Relaxed structures from a DFT study of Hf(OiPr)4 adsorbed on hydroxylated α-Al2O3(0001), with 15.3 bridging OH per nm²

They can include metastable forms and reference structures, such as a clean host or a free molecule. Learned potentials proposed many of the starting structures, and made any amorphous part.

The free adsorbate (C12H28HfO4), relaxed in r2SCAN+rVV10:
45
C12H28HfO4
Hf -0.083 0.029 -0.072
C 1.108 -1.094 -3.697
C 0.819 -1.989 -2.503
C 2.081 -2.642 -1.962
O 0.202 -1.238 -1.489
H 1.544 -1.666 -4.519
H 1.811 -0.308 -3.41
H 0.19 -0.623 -4.05
H 0.115 -2.775 -2.81
H 2.79 -1.873 -1.648
H 2.557 -3.265 -2.722
H 1.845 -3.267 -1.099
C 2.46 0.667 2.831
C 2.758 0.901 1.359
C 3.898 0.029 0.861
O 1.607 0.649 0.596
H 1.635 1.301 3.158
H 3.334 0.889 3.447
H 2.176 -0.376 2.992
H 3.03 1.956 1.215
H 4.078 0.207 -0.2
H 3.646 -1.026 0.996
H 4.819 0.239 1.409
C -1.164 -1.25 3.681
C -1.939 -1.182 2.376
C -3.086 -0.187 2.443
O -1.069 -0.834 1.331
H -0.751 -0.267 3.92
H -0.339 -1.958 3.597
H -1.811 -1.564 4.502
H -2.347 -2.179 2.154
H -2.699 0.812 2.662
H -3.613 -0.147 1.489
H -3.798 -0.462 3.223
C -3.321 2.294 -0.99
C -1.887 2.402 -1.48
C -1.763 2.078 -2.96
O -1.069 1.537 -0.735
H -3.375 2.505 0.079
H -3.697 1.282 -1.161
H -3.968 2.997 -1.517
H -1.53 3.427 -1.31
H -0.723 2.152 -3.28
H -2.362 2.764 -3.562
H -2.108 1.058 -3.147

A slab (Al49C12H49HfO88), relaxed in r2SCAN+rVV10 with the first 35 atoms held:
199
Lattice="12.5758 0 0 -6.2879 10.891 0 0 0 31" pbc="T T F"
Al 0.001 0 5
Al 8.085 1.556 5
Al 3.594 3.112 5
Al -0.897 4.668 5
Al 7.187 6.224 5
Al 2.696 7.78 5
Al -1.796 9.335 5
O 11.002 0.59 5.137
O 1.299 1.069 5.137
O 3.871 1.453 5.137
O 6.511 2.146 5.137
O 9.383 2.625 5.137
O -0.621 3.009 5.137
O 2.019 3.702 5.137
O 4.892 4.181 5.137
O 7.464 4.565 5.137
O -2.472 5.258 5.137
O 0.401 5.737 5.137
O 2.972 6.121 5.137
O 5.612 6.814 5.137
O -4.091 7.293 5.137
O -1.519 7.677 5.137
O 1.121 8.369 5.137
O 3.994 8.848 5.137
O 6.565 9.233 5.137
O -3.37 9.925 5.137
O -0.498 10.404 5.137
O 2.074 10.789 5.137
Al 5.391 1.038 6.002
Al 0.899 2.594 6.002
Al 8.984 4.149 6.002
Al 4.492 5.705 6.002
Al 0.001 7.261 6.002
Al -4.49 8.817 6.002
Al 3.594 10.373 6.002
Al 2.697 0.519 6.28
Al 10.78 2.075 6.281
Al 6.288 3.631 6.279
Al 1.797 5.187 6.284
Al -2.693 6.743 6.281
Al 5.39 8.298 6.282
Al 0.899 9.853 6.281
O 4.276 0.064 7.28
O 6.788 0.558 7.275
O 9.601 0.932 7.282
O -0.216 1.619 7.282
O 2.295 2.111 7.28
O 5.104 2.488 7.277
O 7.864 3.179 7.274
O 10.382 3.67 7.277
O 0.611 4.041 7.284
O 3.378 4.734 7.278
O 5.891 5.228 7.277
O 8.698 5.601 7.277
O -1.112 6.287 7.281
O 1.4 6.78 7.282
O 4.208 7.158 7.28
O 6.97 7.846 7.279
O -3.092 8.338 7.277
O -0.281 8.711 7.278
O 2.481 9.4 7.281
O 4.991 9.9 7.284
O -4.772 10.271 7.281
Al 0.006 0.001 8.147
Al 8.08 1.555 8.142
Al 3.592 3.111 8.147
Al 7.185 6.225 8.148
Al -0.9 4.667 8.161
Al 2.697 7.779 8.157
Al -1.791 9.33 8.151
Al 5.383 1.034 8.611
Al 0.897 2.598 8.616
Al 8.979 4.157 8.602
Al 4.488 5.707 8.613
Al 0.003 7.254 8.616
Al -4.49 8.817 8.611
Al 3.593 10.374 8.616
O 9.176 2.519 9.438
O 6.552 9.451 9.448
O 8.359 0.118 9.459
O 11.193 0.496 9.497
O 1.099 0.969 9.489
O 3.868 1.674 9.464
O 6.688 2.028 9.465
O -0.631 3.202 9.475
O 2.213 3.595 9.455
O 4.712 4.074 9.461
O 7.463 4.789 9.461
O -2.284 5.142 9.46
O 0.212 5.618 9.473
O 2.976 6.347 9.47
O 5.795 6.7 9.47
O 8.303 7.187 9.461
O -1.515 7.898 9.462
O 1.308 8.256 9.469
O 3.81 8.748 9.472
O -3.18 9.811 9.463
O -0.681 10.298 9.465
Al 2.706 0.51 10.403
Al 10.728 2.087 10.357
Al 6.289 3.627 10.381
Al 1.802 5.188 10.406
Al -2.683 6.735 10.379
Al 5.389 8.292 10.402
Al 0.901 9.848 10.387
Al 8.059 1.564 10.711
Al 3.58 3.132 10.709
Al -0.906 4.674 10.747
Al 7.17 6.241 10.715
Al 2.678 7.801 10.733
Al -1.814 9.356 10.723
Al 6.275 10.876 10.71
O 10.532 3.533 11.55
O -4.749 10.413 11.522
O 6.947 0.442 11.618
O 9.612 1.121 11.557
O 2.419 2.015 11.567
H 0.465 2.064 11.63
O 5.113 2.653 11.57
O 7.67 3.101 11.606
H 8.417 3.724 11.584
O 0.639 4.262 11.551
O 3.188 4.651 11.623
O 6.045 5.11 11.61
O 8.708 5.765 11.571
O -1.328 6.202 11.63
O 1.541 6.683 11.596
O 4.217 7.331 11.587
O 6.777 7.764 11.614
O -2.929 8.215 11.614
H 7.521 8.39 11.614
O -0.274 8.883 11.571
O 2.279 9.329 11.63
O 5.147 9.782 11.609
H 3.03 9.946 11.649
O -2.216 10.877 11.63
H 4.819 0.607 11.664
H 3.937 5.27 11.655
H -0.556 6.795 11.658
O -0.318 1.498 11.818
H 7.365 0.142 12.429
H 0.873 3.879 12.404
H 6.443 4.828 12.437
H -2.492 7.915 12.416
H 9.722 1.45 12.465
H 2.65 1.801 12.474
H 5.258 2.93 12.474
H 10.541 3.313 12.49
H 8.865 6.076 12.463
H 1.829 6.365 12.453
H 4.351 7.651 12.48
H -0.114 9.155 12.474
H 5.532 9.616 12.48
H -4.682 10.482 12.478
H 7.673 1.912 13.83
H 8.617 4.218 13.764
H -4.235 8.54 13.793
H 2.642 4.142 13.918
H 5.972 7.822 13.932
O 10.367 2.182 13.966
O 1.081 2.847 13.963
O 6.515 10.473 14.024
Hf -0.328 1.497 14.111
H 0.541 5.385 14.364
C 1.926 3.755 14.657
C 9.081 4.064 14.74
C 8.153 1.724 14.794
H -2.582 4.662 14.794
C -4.323 8.999 14.78
H -3.618 9.832 14.837
H 8.416 0.665 14.868
C 9.395 2.588 14.928
C 5.832 8.336 14.888
H 4.807 8.712 14.955
C 6.828 9.482 14.994
C 1.088 4.91 15.183
H 3.273 2.21 15.33
H 8.391 4.411 15.514
H -4.046 8.26 15.537
H 7.437 1.954 15.587
H 1.717 5.662 15.665
H 5.984 7.613 15.693
C 2.684 3.028 15.753
H 9.835 2.441 15.922
H 0.36 4.543 15.911
O -0.429 1.46 16.038
H 6.75 9.937 15.991
H 3.365 3.708 16.27
H 1.987 2.606 16.481
H 4.749 10.244 17.181
H 9.967 0.737 17.444
C -0.51 1.24 17.421
C 10.92 0.287 17.733
H 0.432 0.771 17.746
H -1.587 3.059 17.849
H 0.172 3.228 17.938
C -0.664 2.563 18.157
H 10.885 0.058 18.799
H -0.702 2.402 19.236

A slab (Al49C12H49HfO88), relaxed in r2SCAN+rVV10 with the first 35 atoms held:
199
Lattice="12.5758 0 0 -6.2879 10.891 0 0 0 31" pbc="T T F"
Al 0.001 0 5
Al 8.085 1.556 5
Al 3.594 3.112 5
Al -0.897 4.668 5
Al 7.187 6.224 5
Al 2.696 7.78 5
Al -1.796 9.335 5
O 11.002 0.59 5.137
O 1.299 1.069 5.137
O 3.871 1.453 5.137
O 6.511 2.146 5.137
O 9.383 2.625 5.137
O -0.621 3.009 5.137
O 2.019 3.702 5.137
O 4.892 4.181 5.137
O 7.464 4.565 5.137
O -2.472 5.258 5.137
O 0.401 5.737 5.137
O 2.972 6.121 5.137
O 5.612 6.814 5.137
O -4.091 7.293 5.137
O -1.519 7.677 5.137
O 1.121 8.369 5.137
O 3.994 8.848 5.137
O 6.565 9.233 5.137
O -3.37 9.925 5.137
O -0.498 10.404 5.137
O 2.074 10.789 5.137
Al 5.391 1.038 6.002
Al 0.899 2.594 6.002
Al 8.984 4.149 6.002
Al 4.492 5.705 6.002
Al 0.001 7.261 6.002
Al -4.49 8.817 6.002
Al 3.594 10.373 6.002
Al 2.695 0.52 6.279
Al 10.78 2.075 6.283
Al 6.29 3.631 6.28
Al 1.797 5.186 6.282
Al -2.694 6.741 6.281
Al 5.392 8.298 6.28
Al 0.899 9.855 6.28
O 4.271 0.067 7.274
O 6.789 0.559 7.277
O 9.594 0.929 7.283
O -0.215 1.623 7.278
O 2.297 2.117 7.277
O 5.105 2.49 7.277
O 7.871 3.175 7.281
O 10.383 3.668 7.282
O 0.615 4.047 7.28
O 3.377 4.734 7.279
O 5.891 5.226 7.276
O 8.702 5.599 7.278
O -1.112 6.288 7.281
O 1.398 6.789 7.284
O 4.21 7.159 7.281
O 6.972 7.843 7.279
O -3.093 8.338 7.275
O -0.28 8.711 7.282
O 2.478 9.398 7.281
O 4.99 9.89 7.279
O -4.776 10.268 7.276
Al 0 -0.001 8.146
Al 3.592 3.113 8.149
Al 2.701 7.78 8.147
Al -1.8 9.335 8.143
Al 8.083 1.555 8.16
Al -0.896 4.667 8.157
Al 7.192 6.218 8.15
Al 5.386 1.046 8.602
Al 0.895 2.595 8.613
Al 8.986 4.141 8.616
Al 4.492 5.706 8.611
Al 0 7.263 8.616
Al -4.497 8.813 8.61
Al 3.593 10.377 8.615
O 2.959 6.341 9.448
O -0.705 10.298 9.438
O 8.352 0.091 9.474
O 11.197 0.483 9.455
O 1.119 0.963 9.461
O 3.87 1.678 9.461
O 6.699 2.03 9.46
O 9.196 2.506 9.472
O -0.618 3.234 9.47
O 2.202 3.589 9.47
O 4.71 4.075 9.462
O 7.469 4.785 9.461
O -2.285 5.144 9.469
O 0.217 5.637 9.472
O 5.803 6.699 9.462
O 8.303 7.186 9.465
O -1.522 7.897 9.46
O 1.312 8.276 9.498
O 3.794 8.749 9.487
O 6.565 9.453 9.462
O -3.193 9.808 9.466
Al 2.696 0.515 10.381
Al 10.784 2.074 10.405
Al 6.299 3.623 10.379
Al 1.796 5.182 10.402
Al -2.692 6.736 10.387
Al 5.402 8.29 10.399
Al 0.847 9.867 10.358
Al -0.012 0.02 10.709
Al 8.076 1.562 10.748
Al 3.576 3.13 10.716
Al -0.916 4.687 10.732
Al 7.17 6.244 10.722
Al 2.685 7.769 10.711
Al -1.821 9.344 10.712
O 6.936 0.422 11.549
O 9.622 1.128 11.546
O 4.237 7.302 11.52
H 4.826 0.611 11.586
O -0.406 1.539 11.623
O 2.453 1.999 11.61
O 5.115 2.654 11.571
O 7.656 3.09 11.629
O -2.053 3.567 11.597
O 0.624 4.22 11.588
O 3.184 4.654 11.614
O 6.055 5.103 11.612
H 3.928 5.279 11.613
O 8.709 5.771 11.571
O -1.314 6.215 11.631
O 1.558 6.673 11.613
H -0.563 6.833 11.65
O 6.769 7.766 11.63
O -2.934 8.221 11.618
O -0.269 8.899 11.558
O 5.12 9.79 11.563
H 3.144 9.872 11.63
O -4.767 10.433 11.571
O -2.21 10.88 11.607
H 0.342 2.16 11.655
H 8.427 3.682 11.66
H 7.518 8.384 11.662
O 2.376 9.284 11.817
H 9.845 0.853 12.443
H 2.851 1.716 12.437
H 6.491 4.803 12.414
H -2.515 7.922 12.43
H 6.957 0.194 12.488
H 5.274 2.962 12.463
H -1.759 3.253 12.454
H 0.757 4.54 12.48
H 8.868 6.045 12.474
H 1.949 6.496 12.479
H 4.303 7.366 12.476
H -0.152 9.226 12.466
H 5.37 9.553 12.458
H -4.623 10.71 12.475
H 5.047 1.107 13.77
H 4.748 5.386 13.787
H -2.187 9.703 13.838
H 11.739 0.9 13.901
H 2.357 4.724 13.95
O 2.966 7.364 14.026
O 0.508 9.96 13.96
O 3.783 10.639 13.977
Hf 2.392 9.27 14.109
H 6.16 9.482 14.451
C 11.171 0.337 14.655
C 5.519 0.953 14.743
H 6.434 1.55 14.787
C 4.678 5.854 14.772
H 5.399 6.674 14.815
C -1.702 9.507 14.799
C 2.243 5.245 14.905
H -1.443 8.447 14.863
C -0.455 10.367 14.929
H 1.228 5.644 14.988
C 3.265 6.368 14.995
C 5.776 10.142 15.236
H 10.02 2.056 15.254
H 4.838 1.302 15.522
H 4.946 5.117 15.533
H -2.412 9.734 15.598
C 10.655 1.296 15.714
H 2.392 4.521 15.71
H -5.942 10.578 15.755
H 5.214 9.531 15.948
H -0.016 10.221 15.923
H 3.204 6.833 15.988
O 2.286 9.215 16.037
H 11.481 1.797 16.224
H 10.06 0.754 16.453
H 0.087 8.199 17.088
H 1.419 7.089 17.442
C 1.995 9.168 17.408
C 0.987 8.062 17.69
H 1.545 10.132 17.695
H 3.751 8.035 17.944
H 3.976 9.79 18.017
C 3.272 8.98 18.213
H 0.702 8.055 18.744
H 3.055 8.965 19.283

The free adsorbate (C12H28HfO4), relaxed in r2SCAN+rVV10:
45
C12H28HfO4
Hf -0.236 -0.028 0.213
C -2.423 2.531 -1.838
C -2.938 1.269 -1.164
C -3.473 0.263 -2.17
O -1.91 0.683 -0.409
H -3.217 3.027 -2.4
H -1.614 2.278 -2.528
H -2.035 3.229 -1.095
H -3.747 1.541 -0.471
H -2.686 -0.007 -2.879
H -4.314 0.678 -2.728
H -3.804 -0.644 -1.662
C -1.263 -3.343 -1.746
C -0.004 -3.114 -0.926
C 1.251 -3.144 -1.782
O -0.092 -1.882 -0.258
H -2.147 -3.294 -1.109
H -1.239 -4.319 -2.234
H -1.35 -2.572 -2.516
H 0.069 -3.901 -0.161
H 2.135 -2.962 -1.17
H 1.198 -2.366 -2.547
H 1.363 -4.111 -2.277
C 0.181 -1.676 3.636
C 0.036 -0.17 3.48
C 1.239 0.58 4.027
O -0.143 0.155 2.125
H 1.068 -2.021 3.1
H -0.689 -2.188 3.224
H 0.282 -1.952 4.688
H -0.862 0.158 4.023
H 2.144 0.266 3.501
H 1.114 1.654 3.885
H 1.371 0.383 5.092
C 3.166 1.787 0.489
C 2.32 1.783 -0.775
C 1.842 3.177 -1.148
O 1.212 0.935 -0.603
H 3.492 0.774 0.732
H 2.577 2.169 1.327
H 4.049 2.417 0.368
H 2.92 1.381 -1.604
H 1.218 3.139 -2.041
H 2.687 3.841 -1.34
H 1.249 3.597 -0.331
